Relaxed surfaces of FeRh3Mn2Sb2 (P-4m2)

Miller indices refer to the conventional cell with roughly a = 4.4 Å, c = 6.2 Å. A slab's termination, or an adsorbate's site, needn't be the most stable one. Unless it was free, the lattice is the bulk crystal's, which may come from another functional.

A (112) slab (5 Fe, 10 Mn, 15 Rh and 10 Sb atoms, net moment 56.2 μB), relaxed in r2SCAN:
40
Lattice="6.2006 0 0 0 8.7815 0 0 0 23.2054" pbc="T T F"
Sb 4.62 0.016 6.991
Mn 1.554 0.034 7.15
Sb 4.717 4.383 7.087
Mn 1.488 4.361 7.184
Fe 3.218 6.587 7.333
Rh 6.163 6.622 7.313
Rh 3.162 2.202 7.402
Rh 6.141 2.164 7.42
Rh 6.175 0.017 9.434
Fe 6.181 4.386 9.411
Rh 3.111 4.457 9.366
Sb 1.499 6.553 9.368
Mn 4.685 6.57 9.416
Rh 3.096 8.72 9.409
Sb 1.575 2.244 9.452
Mn 4.623 2.226 9.495
Mn 1.554 0.044 11.642
Rh 0.015 2.214 11.603
Fe 3.085 2.214 11.603
Mn 1.554 4.384 11.564
Sb 4.638 4.366 11.554
Rh 0.016 6.605 11.603
Rh 3.103 6.605 11.603
Sb 4.638 0.062 11.652
Mn 4.623 2.202 13.711
Fe 6.181 0.042 13.795
Sb 1.575 2.184 13.753
Rh 6.175 4.412 13.772
Rh 3.096 4.49 13.796
Mn 4.685 6.64 13.789
Sb 1.499 6.657 13.838
Rh 3.111 8.753 13.839
Rh 3.162 2.226 15.803
Rh 6.141 2.264 15.785
Fe 3.218 6.623 15.872
Rh 6.163 6.588 15.893
Mn 1.488 0.067 16.022
Sb 4.717 0.045 16.118
Mn 1.554 4.395 16.056
Sb 4.62 4.413 16.215

A (100) slab (3 Fe, 6 Mn, 9 Rh and 6 Sb atoms, net moment 33.6 μB), relaxed in r2SCAN with the first 8 atoms held:
24
Lattice="4.3845 0 0 0 6.2183 0 0 0 25.3012" pbc="T T F"
Fe 0 0 11.554
Mn 2.192 1.517 11.554
Rh 0 3.109 11.554
Sb 2.192 4.723 11.554
Rh 2.192 0 13.747
Sb 0 1.495 13.747
Rh 2.192 3.109 13.747
Mn 0 4.701 13.747
Sb 2.192 4.538 6.883
Mn 2.192 1.571 7.114
Fe 0 6.014 7.236
Rh 0 3.088 7.403
Rh 2.192 6.186 9.23
Sb 0 1.494 9.426
Rh 2.192 3.13 9.397
Mn 0 4.699 9.418
Mn 2.192 1.513 15.913
Rh 0 3.111 15.889
Fe 0 0.024 15.952
Sb 2.192 4.727 15.969
Rh 2.192 3.051 17.946
Rh 2.192 0.07 18.028
Sb 0 1.561 18.233
Mn 0 4.684 18.17

A (113) slab (7 Fe, 14 Mn, 21 Rh and 14 Sb atoms, net moment 79.6 μB), relaxed in r2SCAN with the first 20 atoms held:
56
Lattice="6.2006 0 0 3.1003 11.1881 0 0 0 25.9402" pbc="T T F"
Sb 4.65 7.37 11.096
Mn 7.751 7.358 11.078
Fe 3.1 9.49 11.478
Rh 6.201 9.49 11.478
Sb 1.55 0.421 11.859
Mn 4.65 0.433 11.878
Rh 3.1 2.607 12.339
Rh 6.201 2.607 12.339
Sb 1.55 4.793 12.82
Mn 4.65 4.78 12.801
Rh 3.1 6.912 13.201
Fe 6.201 6.912 13.201
Mn 4.65 9.044 13.601
Sb 7.751 9.032 13.582
Rh 3.1 0.029 14.063
Rh 6.201 0.029 14.063
Mn 1.55 2.203 14.524
Sb 4.65 2.215 14.543
Fe 3.1 4.335 14.924
Rh 6.201 4.335 14.924
Sb 1.592 1.388 7.369
Rh 3.139 10.482 7.384
Mn 4.708 1.414 7.502
Rh 6.219 10.505 7.48
Rh 3.049 3.48 8.158
Fe 6.389 3.485 8.171
Sb 7.751 5.73 8.225
Mn 4.664 5.654 8.368
Rh 3.104 7.719 9.01
Rh 6.215 7.753 9.017
Mn 4.61 9.891 9.358
Sb 7.815 9.895 9.369
Fe 3.096 0.871 9.683
Rh 6.213 0.964 9.747
Sb 4.641 3.056 10.137
Mn 1.595 3.008 10.207
Rh 3.076 5.213 10.62
Rh 6.219 5.166 10.586
Sb 4.664 6.47 15.303
Mn 7.733 6.492 15.27
Rh 3.072 8.646 15.758
Rh 6.208 8.705 15.786
Sb 4.617 10.832 16.214
Mn 7.758 10.831 16.255
Rh 3.103 1.741 16.654
Fe 6.184 1.816 16.683
Sb 1.563 3.901 17.142
Mn 4.639 3.927 17.173
Rh 3.049 6.124 17.316
Rh 6.259 6.12 17.323
Mn 4.672 8.188 17.967
Sb 7.744 8.192 18.116
Rh 3.133 10.356 18.241
Fe 6.283 10.385 18.349
Mn 1.494 1.296 18.694
Sb 4.718 1.328 18.862

A (111) slab (10 Fe, 20 Mn, 30 Rh and 20 Sb atoms, net moment 115.7 μB), relaxed in r2SCAN:
80
Lattice="6.2006 0 0 0 13.8967 0 0 0 28.2129" pbc="T T F"
Sb 1.699 11.131 6.941
Fe 0.244 13.258 7.544
Rh 2.948 13.412 7.5
Mn 4.594 11.392 7.613
Sb 4.729 4.894 7.776
Mn 1.499 4.833 7.932
Rh 3.142 2.927 8.736
Rh 0.144 9.817 8.698
Rh 6.192 2.876 8.785
Rh 3.011 9.725 8.801
Sb 4.643 0.768 9.053
Sb 1.465 7.561 9.105
Mn 4.709 7.639 9.09
Mn 1.572 0.81 9.251
Fe 2.979 12.453 9.703
Rh 3.121 5.635 9.907
Fe 6.181 5.59 9.916
Rh 6.182 12.557 9.906
Sb 1.588 3.546 10.729
Mn 4.626 3.547 10.725
Sb 4.713 10.433 10.659
Mn 1.493 10.471 10.726
Rh 3.091 8.295 11.325
Rh 3.118 1.313 11.356
Rh 6.17 1.372 11.368
Rh 0 8.275 11.351
Mn 1.558 6.222 11.992
Sb 4.629 6.202 12.002
Sb 1.493 13.159 12.018
Mn 4.651 13.16 11.963
Rh 3.101 11.147 12.675
Fe 6.179 11.123 12.744
Rh -0.001 4.196 12.752
Fe 3.095 4.182 12.77
Mn 1.549 2.128 13.431
Sb 4.636 2.155 13.445
Sb 1.555 9.092 13.406
Mn 4.639 9.07 13.403
Rh 3.102 0.016 14.106
Rh 6.172 0.016 14.106
Rh 0.001 6.964 14.106
Rh 3.089 6.964 14.106
Sb 1.555 4.837 14.807
Mn 4.639 4.859 14.81
Mn 1.549 11.8 14.782
Sb 4.636 11.773 14.768
Fe 3.095 9.747 15.443
Rh 3.101 2.781 15.538
Fe 6.179 2.805 15.469
Rh -0.001 9.732 15.461
Sb 1.493 0.769 16.195
Mn 4.651 0.769 16.25
Mn 1.558 7.706 16.22
Sb 4.629 7.726 16.211
Rh 6.17 12.556 16.844
Rh 3.091 5.633 16.888
Rh 0 5.653 16.861
Rh 3.118 12.615 16.857
Mn 1.493 3.457 17.487
Sb 1.588 10.383 17.484
Mn 4.626 10.382 17.488
Sb 4.713 3.495 17.554
Rh 6.182 1.371 18.307
Rh 3.121 8.293 18.306
Fe 6.181 8.338 18.296
Fe 2.979 1.476 18.51
Mn 1.572 13.119 18.962
Mn 4.709 6.289 19.123
Sb 1.465 6.367 19.108
Sb 4.643 13.16 19.16
Rh 3.011 4.203 19.412
Rh 6.192 11.052 19.428
Rh 0.144 4.112 19.515
Rh 3.142 11.001 19.477
Mn 1.499 9.095 20.281
Sb 4.729 9.035 20.437
Mn 4.594 2.536 20.6
Rh 2.948 0.516 20.713
Fe 0.244 0.671 20.669
Sb 1.699 2.798 21.272
